Relaxed structures from a DFT study of interstitial O in amorphous In-Ga-Zn oxide (In:Ga:Zn = 1:3:2)

They can include metastable forms and reference structures, such as a clean host or a free molecule. Learned potentials proposed many of the starting structures, and made any amorphous part.

A periodic cell (Ga36In12O97Zn24, charge -2), relaxed in HSE06:
169
Lattice="12.7676 0 0 0 12.7676 0 0 0 12.7676" pbc="T T T"
O 2.866 0.292 0.038
Ga 2.462 5.859 0.027
O 11.405 0.45 0.241
O 8.81 6.306 0.19
O 3.585 4.397 0.319
Ga 8.869 4.041 0.526
Ga 7.249 7.345 0.453
In 12.394 4.35 0.644
O 5.7 6.287 0.557
O 7.253 9.228 0.716
O 4.316 9.135 0.808
Zn 9.588 0.351 1
O 0.433 8.526 0.983
O 6.197 1.196 1.056
Ga 12.633 1.368 1.226
Ga 2.402 9.193 1.152
Ga 11.636 9.525 1.241
O 8.956 2.158 1.263
O 11.603 6.339 1.278
Ga 8.639 10.406 1.285
O 6.859 3.96 1.386
O 2.513 7.279 1.408
O 9.916 8.903 1.498
Ga 5.683 12.306 1.55
O 1.259 5.184 1.715
Zn 2.621 12.301 1.738
Zn 4.378 6.985 1.891
Ga 7.276 2.273 1.986
Ga 0.568 6.962 2.036
O 2.609 2.561 2.117
O 11.949 2.859 2.121
Zn 5.71 9.59 2.095
In 9.648 6.732 2.226
O 7.015 11.241 2.209
O 9.502 4.544 2.308
O 9.603 11.67 2.276
O 0.856 0.332 2.351
O 7.559 6.983 2.423
O 2.283 10.489 2.462
Ga 2.685 4.303 2.598
Zn 6.333 5.292 2.638
O 4.314 12.607 2.718
O 11.991 10.192 2.91
O 4.228 5.261 3.026
Ga 10.58 3.395 3.243
O 5.266 8.016 3.252
Zn 2.012 1.561 3.663
In 0.816 11.321 3.725
O 7.075 1.972 3.803
O 0.318 7.554 3.808
Zn 10.453 11.317 3.871
Zn 11.424 8.566 4.009
O 5.342 10.414 3.961
Ga 6.85 7.574 4.139
O 10.083 7.173 4.191
Zn 7.212 10.955 4.198
O 10.105 1.883 4.257
O 1.884 4.722 4.267
O 6.64 5.741 4.535
Ga 4.133 11.807 4.454
O 11.438 4.36 4.615
O 7.847 9.077 4.577
O 2.347 12.588 4.625
Zn 3.47 5.938 4.702
O 3.01 7.789 4.723
Ga 8.447 1.321 4.826
Zn 5.372 1.791 4.768
Ga 4.459 8.955 4.819
O 11.969 12.213 4.821
O 3.574 2.423 5.014
O 8.532 12.2 4.995
Ga 0.431 4.023 5.054
O 0.691 2.168 5.164
Ga 1.333 8.224 5.226
O 10.655 9.882 5.25
Zn 10.09 5.676 5.442
O 5.396 12.761 5.516
In 11.618 1.264 5.644
O 0.902 10.024 5.561
O 3.543 10.374 5.603
O 5.698 8.002 5.826
O 8.718 4.353 5.972
Ga 6.956 4.769 6.018
In 9.178 8.746 6.092
Zn 2.445 1.195 6.304
O 5.798 3.297 6.303
Ga 3.901 3.526 6.496
O 3.434 5.313 6.588
In 11.896 10.93 6.612
O 8.389 1.562 6.671
O 0.487 4.623 6.846
Ga 2.266 11.004 6.762
O 9.839 7.028 6.907
O 1.084 7.462 6.898
Ga 8.743 12.197 6.88
O 10.547 12.577 7.184
O 3.273 12.5 7.261
O 11.311 2.345 7.369
Zn 9.351 3.265 7.448
Ga 1.821 5.846 7.358
O 0.741 12.084 7.449
Ga 5.137 12.348 7.368
Ga 5.756 7.445 7.522
O 8.833 10.303 7.514
Zn 6.734 1.999 7.645
O 6.428 5.714 7.556
O 2.923 2.61 7.727
O 7.132 12.155 7.732
Ga 12.14 3.833 8.046
O 5.215 10.543 8.022
O 11.72 9.504 8.07
O 2.304 9.93 8.323
O 10.495 4.63 8.423
O 7.028 8.468 8.423
Zn 0.696 8.766 8.431
Ga 7.06 10.388 8.408
O 5.344 1.082 8.506
O 4.278 7.664 8.584
Zn 10.883 0.905 8.846
O 7.615 3.317 8.87
In 10.089 6.665 8.883
Ga 3.987 9.481 8.919
Zn 10.189 10.019 9.101
Ga 6.881 4.998 9.236
O 1.855 5.807 9.172
Ga 1.199 12.198 9.231
In 3.724 1.771 9.506
O 12.613 3.675 9.8
Zn 3.76 6.126 9.784
O 8.207 6.128 9.765
O 12.677 0.774 9.957
O 9.977 2.21 10.006
O 9.523 8.425 9.95
O 10.115 11.878 9.965
O 2.826 12.616 9.955
Ga 7.757 7.93 10.055
O 5.353 5.025 10.225
O 7.445 10.574 10.236
O 0.672 8.146 10.31
O 0.352 10.994 10.302
Zn 10.759 3.985 10.428
O 11.433 6.214 10.45
Ga 0.56 6.306 10.421
Ga 8.242 2.47 10.458
Ga 0.617 2.324 10.735
O 2.373 2.652 10.728
O 4.416 9.813 10.682
O 7.577 0.796 10.777
Ga 8.472 11.962 10.846
O 6.571 7.987 11.419
In 11.658 12.046 11.382
O 4.863 2.365 11.511
O 3.26 6.853 11.481
Ga 0.55 9.536 11.472
In 3.46 11.475 11.593
O 7.762 3.7 11.735
Zn 6.346 10.073 11.81
Zn 6.016 0.901 11.893
Zn 4.546 8.156 11.872
O 0.85 5.453 11.985
Zn 10.583 6.372 12.185
In 5.619 4.35 12.255
O 10.546 4.254 12.344
O 2.057 10.109 12.331
O 11.755 10.167 12.301
O 5.443 11.769 12.475
O 0.555 2.484 12.619
O 8.843 11.634 12.591
In 3.006 2.366 12.746
